Relaxed crystal structures

FeSi2 (Cmce), no spin, relaxed in r2SCAN:
{"group": "Cmce", "cell": {"a": 9.814, "b": 7.704, "c": 7.755}, "sites": [["Fe", "8d", 0.2168, 0, 0], ["Fe", "8f", 0.5, 0.3068, 0.1878], ["Si", "16g", 0.1282, 0.2735, 0.0494], ["Si", "16g", 0.3733, 0.0444, 0.227]]}
